Relaxed structures from a DFT study of the reaction O-AlMe2* + O3 → O-AlMe(OOOMe)* (oxidant's insertion; following O-H* + AlMe3 → O-AlMe2* + CH4; the grafted Al is bonded to one O and one OH of the surface) on hydroxylated α-Al2O3(0001), with 15.3 bridging OH per nm²

They can include metastable forms and reference structures, such as a clean host or a free molecule. Learned potentials proposed many of the starting structures, and made any amorphous part.

A slab (Al50C2H26O87), relaxed in r2SCAN+rVV10 with the first 35 atoms held:
165
Lattice="12.5758 0 0 -6.2879 10.891 0 0 0 25" pbc="T T F"
Al 0.001 0 6
Al 8.085 1.556 6
Al 3.594 3.112 6
Al -0.897 4.668 6
Al 7.187 6.224 6
Al 2.696 7.78 6
Al -1.796 9.335 6
O 11.002 0.59 6.137
O 1.299 1.069 6.137
O 3.871 1.453 6.137
O 6.511 2.146 6.137
O 9.383 2.625 6.137
O -0.621 3.009 6.137
O 2.019 3.702 6.137
O 4.892 4.181 6.137
O 7.464 4.565 6.137
O -2.472 5.258 6.137
O 0.401 5.737 6.137
O 2.972 6.121 6.137
O 5.612 6.814 6.137
O -4.091 7.293 6.137
O -1.519 7.677 6.137
O 1.121 8.369 6.137
O 3.994 8.848 6.137
O 6.565 9.233 6.137
O -3.37 9.925 6.137
O -0.498 10.404 6.137
O 2.074 10.788 6.137
Al 5.39 1.038 7.002
Al 0.899 2.594 7.002
Al 8.984 4.149 7.002
Al 4.492 5.705 7.002
Al 0.001 7.261 7.002
Al -4.49 8.817 7.002
Al 3.594 10.373 7.002
Al 2.694 0.519 7.282
Al 10.78 2.073 7.281
Al 6.29 3.63 7.281
Al 1.798 5.188 7.281
Al -2.695 6.743 7.278
Al 5.39 8.299 7.282
Al 0.9 9.854 7.28
O 4.275 0.068 8.282
O 6.788 0.557 8.276
O 9.598 0.93 8.278
O -0.213 1.622 8.277
O 2.298 2.122 8.288
O 5.109 2.491 8.285
O 7.868 3.174 8.281
O 10.378 3.67 8.272
O 0.62 4.047 8.284
O 3.381 4.73 8.285
O 5.89 5.222 8.281
O 8.698 5.599 8.277
O -1.119 6.29 8.272
O 1.401 6.784 8.278
O 4.208 7.153 8.28
O 6.971 7.844 8.279
O -3.093 8.34 8.275
O -0.285 8.713 8.279
O 2.476 9.399 8.28
O 4.993 9.893 8.276
O -4.774 10.27 8.277
Al -0.907 4.666 9.142
Al 7.19 6.222 9.149
Al 0.002 0.002 9.151
Al 8.088 1.549 9.152
Al 3.601 3.111 9.155
Al 2.698 7.781 9.158
Al -1.801 9.336 9.152
Al 5.39 1.031 9.613
Al 0.899 2.598 9.619
Al 8.978 4.143 9.611
Al 4.496 5.704 9.61
Al -0.013 7.276 9.6
Al -4.492 8.817 9.611
Al 3.592 10.368 9.614
O -0.634 3.231 10.44
O 0.189 5.646 10.438
O 8.361 0.111 10.465
O 11.189 0.476 10.461
O 1.118 0.97 10.467
O 3.865 1.678 10.464
O 6.702 2.024 10.462
O 9.197 2.514 10.465
O 2.227 3.618 10.498
O 4.704 4.08 10.498
O 7.461 4.784 10.465
O -2.294 5.141 10.464
O 2.975 6.323 10.466
O 5.803 6.699 10.461
O 8.301 7.184 10.462
O -1.529 7.899 10.456
O 1.305 8.238 10.478
O 3.802 8.735 10.459
O 6.567 9.459 10.458
O -3.188 9.813 10.466
O -0.681 10.293 10.465
Al 1.73 5.227 11.319
Al 2.697 0.51 11.4
Al 10.783 2.069 11.387
Al 6.31 3.612 11.378
Al -2.692 6.735 11.389
Al 5.395 8.304 11.375
Al 0.905 9.839 11.395
Al 12.557 0.024 11.724
Al 8.07 1.561 11.727
Al 3.586 3.103 11.735
Al -0.924 4.673 11.716
Al 7.167 6.248 11.718
Al 2.668 7.763 11.749
Al -1.816 9.348 11.72
O 5.144 2.622 12.544
O 0.645 4.197 12.485
O 4.255 7.337 12.543
O 6.943 0.43 12.612
H 4.823 0.59 12.649
O 9.611 1.093 12.565
O -0.424 1.545 12.615
O 2.448 2.008 12.61
O 7.667 3.092 12.623
O -2.04 3.551 12.609
O 6.031 5.106 12.611
O 8.701 5.762 12.567
O -1.313 6.2 12.614
H -0.567 6.822 12.645
O 6.77 7.768 12.617
O -2.945 8.217 12.602
O -0.275 8.859 12.559
O 2.273 9.298 12.635
O 5.14 9.784 12.6
O -4.769 10.442 12.573
O -2.218 10.868 12.622
H 0.323 2.165 12.652
H 8.428 3.698 12.651
H 4.298 5.041 12.703
O 1.706 6.551 12.686
H 7.527 8.377 12.65
H 3.036 9.901 12.658
O 3.403 4.623 12.837
H 6.415 4.82 13.444
H 4.454 7.589 13.446
H 5.51 9.508 13.442
H 7.315 0.146 13.45
H 9.796 1.321 13.475
H 2.732 1.754 13.49
H 5.341 2.769 13.468
H -1.663 3.284 13.452
H 0.737 4.324 13.45
H 8.872 6.007 13.476
H -2.58 7.957 13.452
H -0.14 9.087 13.48
H -4.611 10.684 13.486
Al 2.585 5.796 14.008
H 1.263 8.314 14.829
O 1.373 4.777 14.926
H -0.198 7.16 15.012
H 4.863 6.344 15.135
C 3.81 6.575 15.334
H 3.736 7.666 15.415
O 1.44 2.554 15.459
O 2.134 3.596 15.474
C 0.562 7.785 15.46
H 3.581 6.187 16.33
H 0.682 7.797 16.532

A slab (Al50C2H26O87), relaxed in r2SCAN+rVV10 with the first 35 atoms held:
165
Lattice="12.5758 0 0 -6.2879 10.891 0 0 0 25" pbc="T T F"
Al 0.001 0 6
Al 8.085 1.556 6
Al 3.594 3.112 6
Al -0.897 4.668 6
Al 7.187 6.224 6
Al 2.696 7.78 6
Al -1.796 9.335 6
O 11.002 0.59 6.137
O 1.299 1.069 6.137
O 3.871 1.453 6.137
O 6.511 2.146 6.137
O 9.383 2.625 6.137
O -0.621 3.009 6.137
O 2.019 3.702 6.137
O 4.892 4.181 6.137
O 7.464 4.565 6.137
O -2.472 5.258 6.137
O 0.401 5.737 6.137
O 2.972 6.121 6.137
O 5.612 6.814 6.137
O -4.091 7.293 6.137
O -1.519 7.677 6.137
O 1.121 8.369 6.137
O 3.994 8.848 6.137
O 6.565 9.233 6.137
O -3.37 9.925 6.137
O -0.498 10.404 6.137
O 2.074 10.788 6.137
Al 5.39 1.038 7.002
Al 0.899 2.594 7.002
Al 8.984 4.149 7.002
Al 4.492 5.705 7.002
Al 0.001 7.261 7.002
Al -4.49 8.817 7.002
Al 3.594 10.373 7.002
Al 2.695 0.516 7.283
Al 10.778 2.073 7.281
Al 6.291 3.629 7.28
Al 1.797 5.191 7.278
Al -2.695 6.744 7.28
Al 5.391 8.299 7.279
Al 0.898 9.854 7.283
O 4.271 0.069 8.288
O 6.784 0.558 8.281
O 9.596 0.933 8.281
O -0.217 1.625 8.288
O 2.295 2.119 8.286
O 5.105 2.487 8.28
O 7.87 3.173 8.282
O 10.388 3.662 8.28
O 0.611 4.043 8.283
O 3.376 4.73 8.277
O 5.894 5.224 8.276
O 8.702 5.596 8.276
O -1.112 6.289 8.278
O 1.4 6.783 8.278
O 4.214 7.159 8.268
O 6.972 7.843 8.278
O -3.095 8.34 8.274
O -0.286 8.715 8.277
O 2.48 9.405 8.276
O 4.992 9.896 8.276
O -4.778 10.271 8.279
Al 3.599 3.113 9.141
Al -0.904 4.671 9.142
Al 8.083 1.549 9.159
Al 7.197 6.221 9.153
Al 2.703 7.79 9.152
Al -1.8 9.331 9.163
Al 6.283 10.886 9.152
Al 5.384 1.032 9.621
Al 0.892 2.59 9.608
Al 8.979 4.138 9.614
Al 4.514 5.71 9.593
Al -0.003 7.278 9.614
Al -4.497 8.813 9.611
Al 3.584 10.373 9.618
O -2.283 5.129 10.45
O 3.002 6.364 10.415
O -1.535 7.897 10.446
O 8.354 0.122 10.469
O 11.182 0.475 10.473
O 1.102 0.964 10.474
O 3.845 1.69 10.473
O 6.687 2.036 10.47
O 9.202 2.515 10.476
O -0.595 3.226 10.513
O 2.173 3.61 10.487
O 4.7 4.075 10.457
O 7.463 4.781 10.463
O 0.221 5.616 10.464
O 5.808 6.694 10.458
O 8.3 7.181 10.459
O 1.312 8.266 10.454
O 3.81 8.746 10.465
O 6.556 9.448 10.459
O -3.195 9.811 10.466
O -0.698 10.297 10.48
Al 1.847 5.277 11.283
Al 2.679 0.511 11.372
Al 10.781 2.06 11.411
Al 6.288 3.626 11.395
Al -2.701 6.74 11.378
Al 5.388 8.274 11.391
Al 0.891 9.851 11.413
Al 8.061 1.571 11.736
Al 3.574 3.145 11.706
Al -0.921 4.674 11.708
Al 7.171 6.232 11.728
Al 2.672 7.804 11.748
Al 6.242 10.862 11.724
Al -1.831 9.359 11.752
O 4.229 7.3 12.546
O 4.023 0.023 12.614
O 6.915 0.458 12.592
O 9.606 1.099 12.578
O 2.351 2.092 12.627
O 5.085 2.661 12.576
O 7.654 3.096 12.629
O -2.021 3.549 12.613
O 3.149 4.668 12.58
O 6.033 5.106 12.602
O 8.713 5.757 12.566
O -1.323 6.203 12.551
O 1.605 6.644 12.569
H -0.616 6.864 12.581
O 6.773 7.756 12.619
O -2.941 8.214 12.618
H 7.541 8.349 12.641
O -0.285 8.915 12.557
O 2.271 9.33 12.629
O 5.122 9.746 12.606
H 3.019 9.951 12.645
O -4.77 10.454 12.551
H 4.794 0.616 12.655
O -0.437 1.482 12.66
H 0.424 1.919 12.683
H 8.392 3.727 12.658
H 3.875 5.315 12.653
H 1.049 3.523 12.943
O 0.591 4.378 12.851
H -0.068 8.613 13.444
H 7.172 0.154 13.464
H 9.759 1.325 13.495
H 2.718 1.787 13.463
H 5.25 2.912 13.485
H -1.682 3.316 13.48
H 6.396 4.845 13.451
H 8.91 6.009 13.47
H 4.363 7.498 13.477
H -2.592 7.943 13.478
H 5.458 9.459 13.458
H -4.544 10.53 13.476
Al 1.306 5.702 13.996
O 0.137 6.931 14.711
H 3.128 8.879 14.863
O -2.042 6.989 15.306
H 2.288 3.768 15.357
C 2.284 4.859 15.463
H 3.337 5.16 15.461
O -0.964 6.343 15.468
C 3.759 8.373 15.581
H 4.712 8.793 15.87
H 3.387 7.504 16.104
H 1.878 5.092 16.45

A slab (Al50C2H26O87), relaxed in r2SCAN+rVV10 with the first 35 atoms held:
165
Lattice="12.5758 0 0 -6.2879 10.891 0 0 0 25" pbc="T T F"
Al 0.001 0 6
Al 8.085 1.556 6
Al 3.594 3.112 6
Al -0.897 4.668 6
Al 7.187 6.224 6
Al 2.696 7.78 6
Al -1.796 9.335 6
O 11.002 0.59 6.137
O 1.299 1.069 6.137
O 3.871 1.453 6.137
O 6.511 2.146 6.137
O 9.383 2.625 6.137
O -0.621 3.009 6.137
O 2.019 3.702 6.137
O 4.892 4.181 6.137
O 7.464 4.565 6.137
O -2.472 5.258 6.137
O 0.401 5.737 6.137
O 2.972 6.121 6.137
O 5.612 6.814 6.137
O -4.091 7.293 6.137
O -1.519 7.677 6.137
O 1.121 8.369 6.137
O 3.994 8.848 6.137
O 6.565 9.233 6.137
O -3.37 9.925 6.137
O -0.498 10.404 6.137
O 2.074 10.788 6.137
Al 5.39 1.038 7.002
Al 0.899 2.594 7.002
Al 8.984 4.149 7.002
Al 4.492 5.705 7.002
Al 0.001 7.261 7.002
Al -4.49 8.817 7.002
Al 3.594 10.373 7.002
Al 2.695 0.519 7.283
Al 10.78 2.073 7.28
Al 6.29 3.63 7.281
Al 1.798 5.188 7.28
Al -2.695 6.743 7.278
Al 5.39 8.299 7.282
Al 0.9 9.854 7.28
O 4.275 0.068 8.283
O 6.788 0.557 8.276
O 9.598 0.931 8.278
O -0.213 1.622 8.277
O 2.298 2.122 8.287
O 5.108 2.491 8.285
O 7.868 3.175 8.281
O 10.378 3.669 8.272
O 0.619 4.047 8.283
O 3.382 4.73 8.282
O 5.891 5.222 8.282
O 8.698 5.599 8.277
O -1.12 6.29 8.272
O 1.4 6.783 8.278
O 4.208 7.153 8.28
O 6.971 7.845 8.279
O -3.093 8.339 8.276
O -0.285 8.713 8.28
O 2.477 9.399 8.279
O 4.994 9.894 8.277
O -4.773 10.269 8.278
Al -0.908 4.665 9.14
Al 7.19 6.223 9.149
Al 0.004 0.001 9.152
Al 8.087 1.548 9.15
Al 3.6 3.112 9.155
Al 2.698 7.781 9.159
Al -1.801 9.336 9.155
Al 5.387 1.031 9.615
Al 0.902 2.597 9.619
Al 8.976 4.144 9.611
Al 4.496 5.703 9.61
Al -0.013 7.277 9.599
Al -4.49 8.818 9.613
Al 3.593 10.367 9.613
O -0.633 3.229 10.442
O 0.186 5.645 10.437
O 8.362 0.112 10.463
O 11.188 0.474 10.465
O 1.116 0.965 10.467
O 3.862 1.678 10.465
O 6.701 2.024 10.461
O 9.196 2.513 10.463
O 2.227 3.628 10.486
O 4.704 4.081 10.499
O 7.46 4.783 10.467
O -2.296 5.139 10.464
O 2.975 6.323 10.464
O 5.803 6.699 10.461
O 8.301 7.184 10.464
O -1.526 7.899 10.459
O 1.306 8.236 10.475
O 3.803 8.736 10.458
O 6.568 9.459 10.461
O -3.184 9.811 10.469
O -0.678 10.293 10.468
Al 1.728 5.229 11.312
Al 2.701 0.509 11.413
Al 10.78 2.067 11.381
Al 6.309 3.611 11.381
Al -2.692 6.735 11.391
Al 5.393 8.305 11.373
Al 0.91 9.837 11.392
Al 12.56 0.024 11.726
Al 8.068 1.56 11.724
Al 3.586 3.103 11.733
Al -0.926 4.674 11.714
Al 7.164 6.247 11.718
Al -1.808 9.346 11.726
Al 2.667 7.76 11.752
O 5.145 2.62 12.539
O 0.644 4.193 12.488
O 4.256 7.339 12.539
O 6.946 0.428 12.611
O 9.61 1.094 12.565
O -0.416 1.553 12.617
O 2.435 2.013 12.567
H 0.326 2.182 12.598
O 7.669 3.092 12.623
O -2.046 3.549 12.604
H 8.428 3.699 12.648
O 6.028 5.105 12.615
O 8.696 5.763 12.572
O -1.317 6.194 12.616
O 6.77 7.768 12.619
O -2.938 8.214 12.609
H 7.529 8.375 12.645
O -0.264 8.85 12.562
O 2.273 9.297 12.63
O 5.145 9.788 12.607
O -4.766 10.436 12.574
O -2.219 10.858 12.627
H 4.806 0.597 12.67
H 4.301 5.026 12.727
O 1.704 6.544 12.681
H -0.568 6.81 12.667
H 3.038 9.897 12.657
O 3.403 4.609 12.854
H 7.332 0.144 13.443
H -1.668 3.28 13.444
H 0.743 4.325 13.45
H 6.416 4.815 13.445
H 4.442 7.582 13.446
H -2.56 7.939 13.447
H 5.527 9.486 13.435
H 9.78 1.338 13.474
H 2.477 1.957 13.526
H 5.321 2.758 13.469
H 8.85 6.023 13.48
H -0.082 9.073 13.474
H -4.545 10.644 13.481
Al 2.574 5.781 14.009
O 1.307 4.873 14.946
H 4.815 6.465 15.156
O 1.772 2.624 15.301
C 3.746 6.639 15.33
H 0.266 1.305 15.37
H 3.602 7.725 15.38
H -0.249 3.001 15.526
C 0.502 2.266 15.827
O 2.065 3.956 15.764
H 3.526 6.259 16.332
H 0.543 2.185 16.915

A slab (Al50C2H26O87, net moment 2 μB), relaxed in r2SCAN+rVV10 with the first 35 atoms held:
165
Lattice="12.5758 0 0 -6.2879 10.891 0 0 0 25" pbc="T T F"
Al 0.001 0 6
Al 8.085 1.556 6
Al 3.594 3.112 6
Al -0.897 4.668 6
Al 7.187 6.224 6
Al 2.696 7.78 6
Al -1.796 9.335 6
O 11.002 0.59 6.137
O 1.299 1.069 6.137
O 3.871 1.453 6.137
O 6.511 2.146 6.137
O 9.383 2.625 6.137
O -0.621 3.009 6.137
O 2.019 3.702 6.137
O 4.892 4.181 6.137
O 7.464 4.565 6.137
O -2.472 5.258 6.137
O 0.401 5.737 6.137
O 2.972 6.121 6.137
O 5.612 6.814 6.137
O -4.091 7.293 6.137
O -1.519 7.677 6.137
O 1.121 8.369 6.137
O 3.994 8.848 6.137
O 6.565 9.233 6.137
O -3.37 9.925 6.137
O -0.498 10.404 6.137
O 2.074 10.788 6.137
Al 5.39 1.038 7.002
Al 0.899 2.594 7.002
Al 8.984 4.149 7.002
Al 4.492 5.705 7.002
Al 0.001 7.261 7.002
Al -4.49 8.817 7.002
Al 3.594 10.373 7.002
Al 2.694 0.517 7.282
Al 10.778 2.072 7.282
Al 6.292 3.629 7.28
Al 1.797 5.19 7.277
Al -2.695 6.744 7.279
Al 5.391 8.298 7.282
Al 0.9 9.855 7.282
O 4.272 0.07 8.283
O 6.787 0.56 8.279
O 9.598 0.932 8.28
O -0.216 1.622 8.285
O 2.294 2.118 8.283
O 5.107 2.489 8.282
O 7.872 3.174 8.284
O 10.386 3.665 8.282
O 0.613 4.043 8.282
O 3.38 4.728 8.275
O 5.894 5.221 8.278
O 8.703 5.596 8.28
O -1.12 6.292 8.273
O 1.399 6.786 8.277
O 4.213 7.156 8.272
O 6.974 7.842 8.279
O -3.093 8.34 8.276
O -0.288 8.716 8.278
O 2.478 9.402 8.28
O 4.992 9.894 8.278
O -4.777 10.269 8.279
Al 3.598 3.111 9.14
Al -0.906 4.671 9.144
Al 8.087 1.549 9.157
Al 7.196 6.22 9.153
Al 2.704 7.787 9.164
Al -1.803 9.339 9.155
Al 6.286 10.886 9.154
Al 5.387 1.037 9.618
Al 0.895 2.584 9.607
Al 8.982 4.14 9.62
Al 4.511 5.705 9.595
Al -0.011 7.285 9.599
Al -4.495 8.812 9.614
Al 3.589 10.365 9.621
O 0.193 5.631 10.427
O 2.99 6.341 10.422
O 8.359 0.119 10.466
O 11.185 0.473 10.473
O 1.102 0.96 10.473
O 3.848 1.681 10.462
O 6.694 2.033 10.471
O 9.208 2.517 10.479
O -0.596 3.225 10.499
O 2.199 3.619 10.47
O 4.699 4.076 10.477
O 7.464 4.78 10.469
O -2.281 5.13 10.472
O 5.809 6.692 10.457
O 8.308 7.179 10.464
O -1.526 7.905 10.458
O 1.301 8.25 10.469
O 3.797 8.735 10.467
O 6.557 9.443 10.464
O -3.194 9.814 10.467
O -0.688 10.3 10.468
Al 1.781 5.264 11.242
Al 2.677 0.513 11.401
Al 10.792 2.063 11.412
Al 6.295 3.62 11.406
Al -2.683 6.737 11.387
Al 5.374 8.271 11.391
Al 0.903 9.847 11.395
Al 8.068 1.571 11.732
Al 3.581 3.114 11.701
Al -0.891 4.679 11.724
Al 7.175 6.236 11.724
Al -1.823 9.366 11.728
Al 6.244 10.856 11.725
Al 2.637 7.757 11.783
O 4.227 7.293 12.528
O 4.04 0.001 12.616
O 6.936 0.442 12.607
O 9.609 1.107 12.575
O 2.363 2.066 12.582
O 5.1 2.644 12.559
O 7.66 3.094 12.632
O -1.973 3.548 12.641
O 6.028 5.11 12.601
H 4.034 5.244 12.63
O 8.719 5.756 12.57
O -1.288 6.212 12.59
O 1.601 6.556 12.596
H -0.535 6.831 12.611
O 6.767 7.751 12.622
O -2.94 8.218 12.606
O -0.282 8.878 12.569
O 2.258 9.305 12.639
O 5.113 9.74 12.6
O -4.776 10.44 12.572
H 4.782 0.626 12.671
O -0.446 1.459 12.673
H 1.053 3.421 12.713
H 8.4 3.722 12.666
O 0.72 4.333 12.653
O 3.248 4.655 12.677
H 7.516 8.369 12.652
H 3.032 9.892 12.664
H 0.41 1.887 12.79
H 7.299 0.172 13.454
H 9.779 1.317 13.492
H 2.634 1.944 13.512
H 5.215 2.78 13.501
H -1.599 3.274 13.482
H 6.355 4.839 13.463
H 8.866 6.017 13.479
H 4.372 7.41 13.468
H -2.569 7.96 13.453
H -0.105 9.12 13.478
H 5.446 9.465 13.457
H -4.58 10.644 13.487
Al 1.991 5.395 13.922
H -0.637 5.791 14.733
O 1.732 3.768 14.856
H 4.156 6.136 15.111
H 3.003 7.487 15.129
O 3.393 2.295 15.202
C 3.098 6.402 15.25
H 0.324 7.27 15.317
C 0.091 6.219 15.409
O 2.93 3.438 15.567
H 0.337 5.715 16.33
H 2.871 6.173 16.293

A slab (Al50C2H26O87, net moment 2 μB), relaxed in r2SCAN+rVV10 with the first 35 atoms held:
165
Lattice="12.5758 0 0 -6.2879 10.891 0 0 0 25" pbc="T T F"
Al 0.001 0 6
Al 8.085 1.556 6
Al 3.594 3.112 6
Al -0.897 4.668 6
Al 7.187 6.224 6
Al 2.696 7.78 6
Al -1.796 9.335 6
O 11.002 0.59 6.137
O 1.299 1.069 6.137
O 3.871 1.453 6.137
O 6.511 2.146 6.137
O 9.383 2.625 6.137
O -0.621 3.009 6.137
O 2.019 3.702 6.137
O 4.892 4.181 6.137
O 7.464 4.565 6.137
O -2.472 5.258 6.137
O 0.401 5.737 6.137
O 2.972 6.121 6.137
O 5.612 6.814 6.137
O -4.091 7.293 6.137
O -1.519 7.677 6.137
O 1.121 8.369 6.137
O 3.994 8.848 6.137
O 6.565 9.233 6.137
O -3.37 9.925 6.137
O -0.498 10.404 6.137
O 2.074 10.788 6.137
Al 5.39 1.038 7.002
Al 0.899 2.594 7.002
Al 8.984 4.149 7.002
Al 4.492 5.705 7.002
Al 0.001 7.261 7.002
Al -4.49 8.817 7.002
Al 3.594 10.373 7.002
Al 2.696 0.516 7.283
Al 10.778 2.073 7.281
Al 6.291 3.629 7.28
Al 1.797 5.191 7.278
Al -2.695 6.744 7.281
Al 5.391 8.299 7.279
Al 0.898 9.854 7.283
O 4.271 0.069 8.288
O 6.784 0.558 8.281
O 9.597 0.933 8.281
O -0.217 1.625 8.288
O 2.295 2.119 8.285
O 5.105 2.487 8.28
O 7.87 3.173 8.283
O 10.388 3.662 8.28
O 0.611 4.043 8.283
O 3.376 4.73 8.277
O 5.894 5.224 8.276
O 8.702 5.596 8.276
O -1.112 6.289 8.278
O 1.399 6.783 8.278
O 4.214 7.159 8.268
O 6.972 7.843 8.279
O -3.095 8.34 8.274
O -0.287 8.715 8.277
O 2.48 9.405 8.276
O 4.992 9.896 8.276
O -4.778 10.271 8.28
Al 3.599 3.113 9.141
Al -0.904 4.672 9.142
Al 8.083 1.548 9.16
Al 7.197 6.221 9.153
Al 2.703 7.79 9.152
Al -1.8 9.331 9.163
Al 6.283 10.886 9.152
Al 5.384 1.032 9.621
Al 0.892 2.59 9.608
Al 8.979 4.138 9.614
Al 4.514 5.71 9.593
Al -0.004 7.278 9.614
Al -4.497 8.813 9.611
Al 3.584 10.372 9.618
O 3.002 6.364 10.414
O -1.535 7.897 10.447
O 8.354 0.122 10.468
O 11.182 0.474 10.473
O 1.102 0.964 10.474
O 3.845 1.69 10.473
O 6.687 2.036 10.47
O 9.202 2.515 10.476
O -0.596 3.226 10.513
O 2.173 3.61 10.487
O 4.7 4.075 10.457
O 7.463 4.781 10.464
O -2.283 5.129 10.45
O 0.221 5.616 10.463
O 5.808 6.694 10.459
O 8.3 7.181 10.46
O 1.312 8.266 10.454
O 3.81 8.746 10.466
O 6.556 9.448 10.461
O -3.195 9.81 10.467
O -0.699 10.297 10.48
Al 1.846 5.277 11.282
Al 2.679 0.511 11.371
Al 10.781 2.06 11.411
Al 6.288 3.626 11.396
Al -2.7 6.74 11.378
Al 5.387 8.274 11.393
Al 0.891 9.852 11.412
Al 8.061 1.571 11.737
Al 3.573 3.145 11.706
Al -0.921 4.675 11.708
Al 7.171 6.232 11.729
Al 2.67 7.804 11.748
Al 6.242 10.862 11.724
Al -1.83 9.358 11.752
O 4.227 7.299 12.543
O 4.024 0.023 12.614
O 6.915 0.459 12.592
O 9.606 1.099 12.578
O 2.351 2.092 12.626
O 5.084 2.662 12.576
O 7.653 3.096 12.629
O -2.021 3.549 12.613
O 3.15 4.669 12.579
O 6.033 5.106 12.602
H 3.877 5.314 12.65
O 8.714 5.757 12.566
O -1.322 6.202 12.551
O 1.604 6.643 12.569
H -0.613 6.863 12.582
O 6.772 7.756 12.621
O -2.94 8.213 12.619
H 7.541 8.349 12.643
O -0.284 8.914 12.556
O 2.271 9.331 12.626
O 5.124 9.746 12.609
H 3.018 9.953 12.64
O -4.77 10.454 12.552
H 4.794 0.615 12.654
O -0.437 1.481 12.661
H 0.424 1.918 12.685
H 8.392 3.728 12.659
O 0.594 4.377 12.846
H 1.049 3.521 12.939
H -0.064 8.616 13.444
H 7.17 0.152 13.464
H 9.762 1.318 13.496
H 2.718 1.789 13.463
H 5.248 2.912 13.485
H -1.684 3.317 13.481
H 6.394 4.846 13.452
H 8.911 6.008 13.471
H 4.354 7.483 13.478
H -2.589 7.942 13.478
H 5.471 9.461 13.458
H -4.543 10.541 13.476
Al 1.311 5.697 13.995
O 0.143 6.927 14.715
H 3.2 8.952 14.845
H 2.328 3.755 15.321
O -2.036 6.985 15.309
C 2.279 4.841 15.461
H 3.317 5.185 15.5
O -0.959 6.338 15.47
C 3.641 8.323 15.606
H 4.682 8.424 15.88
H 3.013 7.646 16.165
H 1.838 5.027 16.444

A slab (Al50C2H26O87), relaxed in r2SCAN+rVV10 with the first 35 atoms held:
165
Lattice="12.5758 0 0 -6.2879 10.891 0 0 0 25" pbc="T T F"
Al 0.001 0 6
Al 8.085 1.556 6
Al 3.594 3.112 6
Al -0.897 4.668 6
Al 7.187 6.224 6
Al 2.696 7.78 6
Al -1.796 9.335 6
O 11.002 0.59 6.137
O 1.299 1.069 6.137
O 3.871 1.453 6.137
O 6.511 2.146 6.137
O 9.383 2.625 6.137
O -0.621 3.009 6.137
O 2.019 3.702 6.137
O 4.892 4.181 6.137
O 7.464 4.565 6.137
O -2.472 5.258 6.137
O 0.401 5.737 6.137
O 2.972 6.121 6.137
O 5.612 6.814 6.137
O -4.091 7.293 6.137
O -1.519 7.677 6.137
O 1.121 8.369 6.137
O 3.994 8.848 6.137
O 6.565 9.233 6.137
O -3.37 9.925 6.137
O -0.498 10.404 6.137
O 2.074 10.788 6.137
Al 5.39 1.038 7.002
Al 0.899 2.594 7.002
Al 8.984 4.149 7.002
Al 4.492 5.705 7.002
Al 0.001 7.261 7.002
Al -4.49 8.817 7.002
Al 3.594 10.373 7.002
Al 2.695 0.519 7.283
Al 10.78 2.073 7.281
Al 6.291 3.63 7.281
Al 1.798 5.188 7.281
Al -2.695 6.743 7.278
Al 5.39 8.299 7.282
Al 0.9 9.855 7.28
O 4.275 0.068 8.282
O 6.788 0.557 8.276
O 9.598 0.931 8.278
O -0.213 1.622 8.277
O 2.298 2.122 8.288
O 5.109 2.491 8.285
O 7.868 3.175 8.281
O 10.378 3.669 8.272
O 0.62 4.048 8.284
O 3.381 4.73 8.285
O 5.89 5.222 8.282
O 8.698 5.599 8.277
O -1.119 6.29 8.271
O 1.401 6.784 8.278
O 4.208 7.153 8.28
O 6.97 7.844 8.279
O -3.094 8.34 8.275
O -0.285 8.713 8.279
O 2.477 9.399 8.28
O 4.993 9.893 8.276
O -4.774 10.27 8.277
Al -0.908 4.666 9.141
Al 7.19 6.223 9.149
Al 0.002 0.001 9.151
Al 8.088 1.549 9.153
Al 3.601 3.111 9.156
Al 2.698 7.781 9.157
Al -1.801 9.336 9.153
Al 5.389 1.03 9.614
Al 0.9 2.598 9.619
Al 8.979 4.143 9.612
Al 4.496 5.704 9.61
Al -0.013 7.277 9.599
Al -4.492 8.817 9.611
Al 3.592 10.368 9.614
O -0.633 3.231 10.44
O 0.188 5.647 10.437
O 8.361 0.111 10.466
O 11.189 0.475 10.462
O 1.119 0.969 10.468
O 3.864 1.678 10.465
O 6.702 2.024 10.461
O 9.197 2.514 10.466
O 2.227 3.62 10.498
O 4.705 4.08 10.499
O 7.461 4.784 10.466
O -2.294 5.14 10.464
O 2.976 6.323 10.466
O 5.802 6.698 10.462
O 8.301 7.184 10.462
O -1.53 7.898 10.454
O 1.307 8.239 10.475
O 3.803 8.735 10.459
O 6.567 9.459 10.459
O -3.187 9.812 10.467
O -0.681 10.293 10.465
Al 1.728 5.23 11.316
Al 2.698 0.509 11.402
Al 10.783 2.069 11.388
Al 6.311 3.611 11.378
Al -2.691 6.735 11.388
Al 5.395 8.304 11.375
Al 0.904 9.839 11.397
Al 12.557 0.024 11.724
Al 8.07 1.56 11.728
Al 3.585 3.103 11.736
Al -0.924 4.673 11.716
Al 7.168 6.248 11.718
Al 2.669 7.767 11.747
Al -1.814 9.347 11.723
O 5.144 2.623 12.543
O 0.648 4.199 12.483
O 4.254 7.337 12.546
O -0.271 8.856 12.549
O 6.941 0.431 12.61
O 9.611 1.093 12.566
O -0.423 1.544 12.616
O 2.445 2.01 12.607
H 0.326 2.164 12.647
O 7.668 3.092 12.623
O -2.039 3.55 12.61
O 6.032 5.105 12.612
O 8.701 5.761 12.567
O -1.313 6.199 12.615
H -0.567 6.82 12.647
O 6.77 7.767 12.618
O -2.942 8.215 12.605
H 7.526 8.377 12.65
O 2.275 9.3 12.634
O 5.143 9.783 12.601
O -4.768 10.44 12.572
O -2.219 10.866 12.623
H 4.823 0.587 12.651
H 8.428 3.698 12.651
H 4.31 5.033 12.709
O 1.704 6.557 12.685
H 3.036 9.906 12.655
O 3.41 4.622 12.843
H 0.746 4.316 13.449
H 6.42 4.816 13.443
H 4.452 7.605 13.444
H 5.518 9.508 13.441
H 7.297 0.143 13.453
H 9.795 1.326 13.475
H 2.711 1.77 13.497
H 5.342 2.764 13.468
H -1.661 3.284 13.452
H 8.873 6.009 13.475
H -2.572 7.952 13.451
H -0.119 9.026 13.483
H -4.604 10.674 13.486
Al 2.597 5.806 13.997
O 1.356 4.827 14.916
H 1.329 8.547 14.899
H 4.849 6.389 15.159
H -0.024 7.29 15.172
C 3.79 6.606 15.338
H 3.698 7.697 15.408
O 1.57 2.623 15.495
C 0.506 8.175 15.495
O 2.123 3.74 15.623
H 3.552 6.227 16.336
H 0.303 8.599 16.466
